Relaxed structures from a DFT study of the etch step (*CH2)2(*O)SiF + HF(g) → (*CH2)2SiF2 + *OH (HF breaking the Si-O back bond; CH2 in place of two of the site's O neighbours) on α-cristobalite SiO2(101) with 4.9 single silanols per nm²

They can include metastable forms, forms that only their symmetry keeps from distorting, and reference structures, such as a clean host or a free molecule. Many lattices were held, and may come from another functional. Learned potentials proposed many of the starting structures, and made any amorphous part.

A slab (2 C, 2 F, 20 H, 61 O and 32 Si atoms), relaxed in r2SCAN+rVV10 with the first 40 atoms held:
117
Lattice="12.8567 0 0 -2.0524 12.6918 0 0 0 22.5" pbc="T T F"
H 7.08 2.814 6
H 3.353 5.987 6
H -0.375 9.16 6
H 8.755 12.333 6
H 1.73 0.184 6.474
H 10.859 3.357 6.474
H 7.132 6.53 6.474
H 3.405 9.703 6.474
O 5.86 1.102 7.332
O 2.133 4.275 7.332
O 11.262 7.448 7.332
O 7.535 10.621 7.332
Si 6.589 2.542 7.355
Si 2.862 5.715 7.355
Si -0.866 8.888 7.355
Si 8.264 12.061 7.355
Si 2.254 0.295 7.843
O 9.267 0.518 7.774
Si 11.383 3.467 7.843
O 5.539 3.691 7.774
Si 7.656 6.64 7.843
O 1.812 6.864 7.774
Si 3.929 9.813 7.843
O 10.941 10.037 7.774
O 0 2.816 7.898
O 9.129 5.989 7.898
O 5.402 9.162 7.898
O 1.675 12.335 7.898
Si 5.232 0.017 8.345
O 2.383 1.84 8.29
Si 1.505 3.19 8.345
O 11.512 5.013 8.29
Si 10.634 6.363 8.345
O 7.785 8.186 8.29
Si 6.907 9.536 8.345
O 4.058 11.358 8.29
O 7.806 2.577 8.414
O 4.078 5.75 8.414
O 0.351 8.923 8.414
O 9.481 12.096 8.414
Si 5.38 4.894 8.849
Si 10.782 11.24 8.848
Si 9.1 1.709 8.875
O 10.407 2.667 8.868
O 6.681 5.85 8.865
Si 1.649 8.064 8.85
O 2.953 9.023 8.872
O -0.772 12.195 8.867
O 5.143 0.65 9.822
O 1.583 3.917 9.784
O 10.674 7.019 9.817
O 6.955 10.166 9.825
O 1.446 7.478 10.342
O 10.601 10.664 10.345
O 8.89 1.144 10.39
O 5.218 4.314 10.352
O 0.344 2.153 11.174
Si 0.949 3.646 11.232
O 9.251 5.343 11.232
O 5.539 8.434 11.236
Si 10.021 6.767 11.265
Si 6.269 9.877 11.253
Si 4.627 0.511 11.354
H 6.831 1.08 11.539
O 5.161 11.031 11.546
O 1.953 11.706 11.522
O -0.159 4.771 11.574
O 9.005 7.971 11.612
O 3.48 1.634 11.674
H 4.264 10.698 11.673
O 11.082 0.81 11.799
Si 9.552 1.324 11.883
Si 5.732 4.528 11.873
Si 1.973 7.648 11.863
Si -1.718 10.856 11.86
O 3.44 7.001 12.034
O -0.243 10.218 12.031
O 7.206 3.911 12.109
O 9.597 2.912 12.24
O 2.139 9.214 12.248
C 6.095 0.958 12.341
Si 12.581 1.124 12.258
O 5.851 6.075 12.284
O -1.531 12.414 12.255
O 2.087 3.762 12.375
Si 8.757 4.283 12.361
O 11.19 6.787 12.385
Si 4.963 7.417 12.368
O 7.449 9.961 12.361
Si 1.273 10.569 12.465
H 5.937 1.969 12.722
Si -0.362 5.895 12.731
Si 8.782 9.115 12.74
Si 3.347 2.834 12.766
O 4.686 3.743 12.832
O 0.926 6.873 12.826
O 10.063 10.108 12.818
H 7.199 12.004 13.144
C 8.859 0.324 13.289
Si 7.068 0.219 13.682
O -0.197 1.817 13.736
O 8.968 4.951 13.832
O 5.031 8.094 13.835
O 1.31 11.039 14.016
O -0.72 5.162 14.141
H 9.395 0.725 14.162
H 0.647 1.711 14.197
O 2.971 2.244 14.237
H 9.876 4.927 14.169
H 5.898 8.295 14.206
O 8.444 8.439 14.178
F 4.515 11.466 14.167
H -0.346 4.284 14.284
H 8.809 7.568 14.366
H 2.152 10.934 14.472
H 3.643 1.785 14.749
F 6.779 1.103 14.991

A slab (2 C, 2 F, 20 H, 61 O and 32 Si atoms), relaxed in r2SCAN+rVV10 with the first 40 atoms held:
117
Lattice="12.8567 0 0 -2.0524 12.6918 0 0 0 22.5" pbc="T T F"
H 7.08 2.814 6
H 3.353 5.987 6
H -0.375 9.16 6
H 8.755 12.333 6
H 1.73 0.184 6.474
H 10.859 3.357 6.474
H 7.132 6.53 6.474
H 3.405 9.703 6.474
O 5.86 1.102 7.332
O 2.133 4.275 7.332
O 11.262 7.448 7.332
O 7.535 10.621 7.332
Si 6.589 2.542 7.355
Si 2.862 5.715 7.355
Si -0.866 8.888 7.355
Si 8.264 12.061 7.355
Si 2.254 0.294 7.843
O 9.266 0.518 7.774
Si 11.383 3.467 7.843
O 5.539 3.691 7.774
Si 7.656 6.64 7.843
O 1.812 6.864 7.774
Si 3.929 9.813 7.843
O 10.942 10.037 7.774
O 0 2.816 7.898
O 9.129 5.989 7.898
O 5.402 9.162 7.898
O 1.675 12.335 7.898
Si 5.232 0.017 8.345
O 2.383 1.84 8.29
Si 1.505 3.19 8.345
O 11.512 5.013 8.29
Si 10.634 6.363 8.345
O 7.785 8.186 8.29
Si 6.907 9.536 8.345
O 4.058 11.358 8.29
O 7.806 2.577 8.414
O 4.078 5.75 8.414
O 0.351 8.923 8.414
O 9.48 12.096 8.414
Si 1.649 8.064 8.849
Si 10.782 11.24 8.849
Si 9.102 1.71 8.876
O 10.407 2.668 8.868
Si 5.381 4.894 8.853
O 6.683 5.849 8.865
O 2.955 9.024 8.874
O -0.773 12.196 8.869
O 5.087 0.697 9.789
O 1.592 3.894 9.797
O 10.697 7.037 9.809
O 6.931 10.168 9.828
O 1.461 7.473 10.341
O 10.609 10.654 10.346
O 8.911 1.142 10.394
O 5.23 4.323 10.363
O 0.365 2.148 11.232
O 9.306 5.358 11.22
O 5.702 8.292 11.214
Si 4.635 0.482 11.331
Si 1.005 3.626 11.268
Si 10.074 6.779 11.267
Si 6.311 9.791 11.269
H 6.882 0.29 11.456
O 1.979 11.67 11.47
O -0.085 4.762 11.631
O 9.054 7.97 11.639
H 4.228 10.458 11.675
O 5.124 10.817 11.678
O 11.103 0.761 11.792
O 3.493 1.563 11.75
Si 2.029 7.644 11.848
Si 9.593 1.339 11.876
H 6.417 1.871 11.94
Si 5.786 4.47 11.879
Si -1.681 10.836 11.851
O 7.282 3.879 12.041
O 3.5 6.997 11.986
O -0.208 10.184 12.004
C 6.215 0.815 12.149
O 9.699 2.933 12.189
O 2.198 9.21 12.226
O -1.486 12.392 12.245
Si 12.597 1.085 12.276
Si 8.822 4.278 12.33
O 2.172 3.728 12.386
O 5.873 5.991 12.379
O 11.257 6.795 12.372
Si 5.028 7.359 12.364
O 7.503 9.965 12.352
Si 1.305 10.552 12.435
Si 3.414 2.787 12.815
O 4.796 3.621 12.833
Si -0.299 5.915 12.752
O 0.999 6.88 12.837
Si 8.827 9.12 12.756
O 10.117 10.099 12.833
H 7.061 12.073 13.186
C 8.854 0.439 13.328
Si 7.057 0.5 13.711
O -0.222 1.727 13.777
O 9.001 4.924 13.814
O 5.063 8.1 13.802
O 1.325 11.035 13.98
H 9.463 0.784 14.176
H 9.902 4.9 14.167
O -0.677 5.237 14.185
H 5.925 8.28 14.197
O 8.467 8.463 14.198
H 0.574 1.545 14.29
O 3.067 2.253 14.311
H -0.21 4.431 14.429
H 8.879 7.625 14.43
H 2.185 11.078 14.412
F 4.482 11.863 14.438
F 6.729 1.647 14.776
H 3.802 2.025 14.886
